Relaxed structures: P63mc InN(11-20) on P-4m2 AlGaAs2(100) [zincblende (110)]

2 cells of InN(11-20) on 3 of AlGaAs2(100), with [0001] along [001]; the film is strained by −0.9% and −2.3% in the plane and +1.7% along its normal. The learned potential PET-MAD placed the film on the substrate, for up to three pairs of terminations. DFT then relaxed up to 6 Å on each side of the interface, with the rest of the substrate held and the rest of the film rigid, and the same atoms of each slab alone.

The strained slab of P63mc InN(11-20) alone (52 In and 52 N atoms), relaxed in r2SCAN+rVV10:
104
Lattice="0 5.6719 0 -11.9877 0 0 0 0 35.84" pbc="T T F"
N -7.651 0.812 7.086
N -1.657 0.811 7.086
N -11.498 3.648 7.086
N -5.505 3.648 7.086
In -11.735 0.013 7.312
In -5.741 0.013 7.312
In -7.414 2.849 7.312
In -1.42 2.848 7.312
In -8.581 0.15 8.892
In -2.587 0.15 8.892
N -10.602 0.835 8.93
N -4.608 0.835 8.93
In -10.568 2.986 8.892
In -4.574 2.986 8.892
N -8.547 3.67 8.93
N -2.553 3.67 8.93
In -11.568 0.147 10.74
In -5.574 0.147 10.74
N -7.61 0.826 10.72
N -1.616 0.826 10.72
In -7.581 2.982 10.739
In -1.587 2.982 10.739
N -11.538 3.662 10.72
N -5.544 3.662 10.72
In -8.562 0.155 12.522
In -2.568 0.155 12.522
N -10.595 0.834 12.522
N -4.601 0.834 12.522
In -10.587 2.992 12.521
In -4.594 2.992 12.521
N -8.551 3.67 12.521
N -2.557 3.67 12.521
In -11.559 0.155 14.321
In -5.565 0.155 14.321
N -7.598 0.834 14.321
N -1.604 0.834 14.321
In -7.591 2.992 14.321
In -1.597 2.992 14.321
N -11.548 3.67 14.321
N -5.554 3.67 14.321
In -8.562 0.155 16.121
In -2.568 0.155 16.121
N -10.595 0.834 16.121
N -4.601 0.834 16.121
In -10.587 2.992 16.121
In -4.594 2.992 16.121
N -8.551 3.67 16.121
N -2.557 3.67 16.121
In -11.559 0.155 17.921
In -5.565 0.155 17.921
N -7.598 0.834 17.921
N -1.604 0.834 17.921
In -7.591 2.992 17.92
In -1.597 2.992 17.92
N -11.548 3.67 17.92
N -5.554 3.67 17.92
In -8.562 0.155 19.72
In -2.568 0.155 19.72
N -10.595 0.834 19.72
N -4.601 0.834 19.72
In -10.587 2.992 19.72
In -4.594 2.992 19.72
N -8.551 3.67 19.72
N -2.557 3.67 19.72
In -11.559 0.155 21.52
In -5.565 0.155 21.52
N -7.598 0.834 21.52
N -1.604 0.834 21.52
In -7.591 2.992 21.52
In -1.597 2.992 21.52
N -11.548 3.67 21.52
N -5.554 3.67 21.52
In -8.562 0.155 23.32
In -2.568 0.155 23.32
N -10.595 0.834 23.32
N -4.601 0.834 23.32
In -10.587 2.992 23.319
In -4.594 2.992 23.319
N -8.551 3.67 23.319
N -2.557 3.67 23.319
In -11.57 0.145 25.092
In -5.576 0.145 25.092
N -7.611 0.825 25.127
N -1.617 0.825 25.127
In -7.579 2.981 25.092
In -1.585 2.981 25.092
N -11.538 3.661 25.127
N -5.544 3.661 25.127
In -8.588 0.151 26.95
In -2.594 0.151 26.95
N -10.607 0.835 26.907
N -4.613 0.835 26.907
N -8.544 3.67 26.908
N -2.55 3.67 26.908
In -10.562 2.987 26.951
In -4.568 2.987 26.951
In -11.754 0.01 28.503
In -5.761 0.01 28.503
In -7.396 2.844 28.502
In -1.403 2.844 28.502
N -7.657 0.82 28.755
N -1.664 0.82 28.755
N -11.494 3.657 28.755
N -5.5 3.657 28.755

The interface (18 Al, 36 As, 18 Ga, 52 In and 52 N atoms), relaxed in r2SCAN+rVV10:
176
Lattice="0 5.6719 0 -11.9877 0 0 0 0 60.48" pbc="T T F"
As -8.001 1.241 7.284
As -4.005 1.241 7.284
As -0.009 1.241 7.284
Al -9.998 2.427 7.941
Al -6.002 2.427 7.941
Al -2.006 2.427 7.941
Ga -7.992 0.022 9.431
Ga -3.996 0.022 9.431
Ga 0 0.022 9.431
As -9.991 4.26 9.523
As -5.995 4.26 9.523
As -1.999 4.26 9.523
As -7.995 1.405 11.497
As -3.999 1.405 11.497
As -0.003 1.405 11.497
Al -9.992 2.828 11.523
Al -5.996 2.828 11.523
Al -2 2.828 11.523
Ga -7.992 0 13.508
Ga -3.996 0 13.508
Ga 0 0 13.508
As -9.99 4.251 13.508
As -5.994 4.251 13.508
As -1.998 4.251 13.508
As -7.992 1.421 15.506
As -3.996 1.421 15.506
As 0 1.421 15.506
Al -9.99 2.836 15.506
Al -5.994 2.836 15.506
Al -1.998 2.836 15.506
Ga -7.992 0 17.504
Ga -3.996 0 17.504
Ga 0 0 17.504
As -9.99 4.251 17.504
As -5.994 4.251 17.504
As -1.998 4.251 17.504
As -7.992 1.421 19.502
As -3.996 1.421 19.502
As 0 1.421 19.502
Al -9.99 2.836 19.502
Al -5.994 2.836 19.502
Al -1.998 2.836 19.502
Ga -7.992 0 21.5
Ga -3.996 0 21.5
Ga 0 0 21.5
As -9.99 4.251 21.5
As -5.994 4.251 21.5
As -1.998 4.251 21.5
As -7.992 1.421 23.498
As -3.996 1.421 23.498
As 0 1.421 23.498
Al -9.99 2.836 23.498
Al -5.994 2.836 23.498
Al -1.998 2.836 23.498
As -5.969 4.264 25.441
Ga -7.992 5.64 25.448
Ga -3.962 0.009 25.548
Ga -0.036 0.018 25.522
As -10.013 4.28 25.462
As -1.998 4.228 25.563
Al -5.93 2.736 27.333
As -7.996 1.397 27.385
Al -9.989 2.814 27.398
As -0.022 1.484 27.528
As -3.931 1.381 27.635
Al -2.025 2.903 27.65
As -5.971 4.175 29.193
Ga -8.01 5.599 29.323
As -9.982 4.107 29.421
Ga -11.705 0.111 29.512
As -2.021 4.48 29.742
Ga -4.398 0.195 29.809
N -11.475 0.904 31.343
N -5.131 0.965 31.414
In -11.291 3.045 31.442
In -5.547 3.075 31.542
N -1.397 3.764 31.487
In -7.42 0.38 31.694
In -1.375 0.241 31.962
N -7.255 4.029 32.182
In -10.44 0.233 33.284
In -4.531 0.212 33.341
In -2.461 3.086 33.334
N -4.439 3.748 33.317
N -10.589 3.758 33.336
N -8.486 1.013 33.454
N -2.499 0.951 33.502
In -8.511 3.143 33.498
N -11.448 0.901 35.098
N -5.464 0.936 35.134
In -5.481 3.104 35.12
In -7.502 0.244 35.198
In -11.486 3.063 35.169
N -1.526 3.744 35.16
In -1.485 0.217 35.259
N -7.499 3.784 35.29
In -10.533 0.241 36.974
In -4.539 0.241 36.974
N -8.497 0.919 36.974
N -2.503 0.919 36.974
In -8.508 3.076 36.974
In -2.514 3.076 36.974
N -10.541 3.756 36.974
N -4.547 3.756 36.974
In -7.536 0.241 38.773
In -1.542 0.241 38.773
N -11.494 0.919 38.773
N -5.5 0.919 38.773
In -11.505 3.076 38.774
In -5.511 3.076 38.774
N -7.544 3.756 38.774
N -1.55 3.756 38.774
In -10.533 0.241 40.573
In -4.539 0.241 40.573
N -8.497 0.919 40.573
N -2.503 0.919 40.573
In -8.508 3.076 40.573
In -2.514 3.076 40.573
N -10.541 3.756 40.573
N -4.547 3.756 40.573
In -7.536 0.241 42.373
In -1.542 0.241 42.373
N -11.494 0.919 42.373
N -5.5 0.919 42.373
In -11.505 3.076 42.373
In -5.511 3.076 42.373
N -7.544 3.756 42.373
N -1.55 3.756 42.373
In -10.533 0.241 44.172
In -4.539 0.241 44.172
N -8.497 0.919 44.172
N -2.503 0.919 44.172
In -8.508 3.076 44.173
In -2.514 3.076 44.173
N -10.541 3.756 44.173
N -4.547 3.756 44.173
In -7.536 0.241 45.972
In -1.542 0.241 45.972
N -11.494 0.919 45.972
N -5.5 0.919 45.972
In -11.505 3.076 45.972
In -5.511 3.076 45.972
N -7.544 3.756 45.972
N -1.55 3.756 45.972
In -10.533 0.241 47.772
In -4.539 0.241 47.772
N -8.497 0.919 47.772
N -2.503 0.919 47.772
In -8.508 3.076 47.772
In -2.514 3.076 47.772
N -10.541 3.756 47.772
N -4.547 3.756 47.772
In -7.525 0.23 49.545
In -1.531 0.23 49.545
In -11.515 3.066 49.544
In -5.522 3.066 49.544
N -11.484 0.91 49.579
N -5.49 0.91 49.579
N -7.556 3.746 49.579
N -1.562 3.746 49.579
In -10.508 0.236 51.403
In -4.514 0.236 51.403
N -8.489 0.92 51.36
N -2.496 0.92 51.36
In -8.533 3.072 51.402
In -2.54 3.072 51.402
N -10.553 3.756 51.36
N -4.559 3.756 51.36
In -7.342 0.093 52.955
In -1.348 0.093 52.955
In -11.7 2.931 52.955
In -5.706 2.931 52.955
N -11.44 0.906 53.207
N -5.446 0.906 53.207
N -7.603 3.741 53.208
N -1.609 3.741 53.208
